TlVBr6 (F-43m)

TlVBr6 was derived from CsVCl6 (F-43m; itself a constructed crystal) by replacing Cl by Br, then replacing Cs by Tl.

How was it computed?
HSE06: hybrid DFT (VASP), gave the structure
G0W0@r2SCAN: many-body GW (VASP), at the HSE06 geometry

Computing times, on virtual CPUs of a shared Intel Xeon server
Method | k-points | One run
HSE06 (VASP) | 2×2×2 | not given
r2SCAN (VASP) | 5×5×5 | not given
rSCAN (GPAW) | 5×5×5 | 12 min on 8 CPUs
TASK (VASP) | 5×5×5 | not given
HSEsol (VASP) | 3×3×3 | not given
G0W0@r2SCAN (VASP) | 3×3×3 | not given
evGW@r2SCAN (VASP) | 2×2×2 | not given
One run is the wall time to compute the 8-atom cell from scratch, at fixed geometry with those k-points, plus any analysis of its bands, orbitals and charges, which differs between methods. Semilocal runs correct the energies, forces and stresses of HSE06 (VASP) for a coarse k-mesh, and a single run's time leaves them out.

A machine-learned potential finds that this structure, once disturbed, distorts and gains at least 18 meV per atom. The G0W0@r2SCAN gap is rough, as its basis and k-mesh aren't fully converged. Spin-orbit coupling is left out of the properties listed below, though the crystal holds Tl. The formation energy's elemental references include the Br2 molecule. Optical values are for the mean permittivity over polarisations, from direct transitions, broadened by 0.1 eV or more, and lack excitons, local fields and phonons. They have a k-mesh of their own, which can leave them a few per cent off. For G0W0@r2SCAN they come from the transitions of r2SCAN, all moved by the difference between the direct gaps, which can jump by a few tenths of an eV where that gap changes its k-point or its bands. For HSE06 they come from its own bands, often on a coarser mesh. The onset of absorption is not the band gap. In tests on known crystals, it was typically 23% too low in PBEsol and 8% too low in r2SCAN, but 9% too high with the hybrid HSE06. The HSE06 k-mesh is coarse, which can put its gap about 0.05 eV off.

Where are the atoms?
The crystal is cubic (F-43m). Its primitive cell in extended XYZ format, in Å:
8
Lattice="0 5.1928 5.1928 5.1928 0 5.1928 5.1928 5.1928 0" pbc="T T T"
Br 5.374 7.789 7.789
Br 7.789 7.789 10.205
Br 10.205 7.789 7.789
Br 7.789 7.789 5.374
Br 7.789 5.374 7.789
Br 7.789 10.205 7.789
V 7.789 7.789 7.789
Tl 0 0 0

What does the calculation predict?
Method | Band gap (eV) | Formation energy (eV/atom) | Volume per atom (Å³) | Onset of strong absorption (10 per μm), in eV
HSE06 | 1.25 | −0.804 | 35.01 | 1.80
G0W0@r2SCAN | 1.71 | n/a | n/a | 2.18

In HSE06 the gap is direct; the valence edge is mainly Br p; the conduction edge is mainly V d. evGW@r2SCAN tends to overestimate gaps. The self-consistent evGW@r2SCAN in the program VASP gives a band gap of 2.81 eV. LDA+U in the program Quantum ESPRESSO disagrees on the band gap, giving 0.12 eV. PBEsol in the program GPAW disagrees on the band gap, giving 0.13 eV.

What is known of its stability?
At 0 K, PBEsol in the program GPAW finds it unstable, with imaginary vibration at the zone centre (down to 36i cm⁻¹).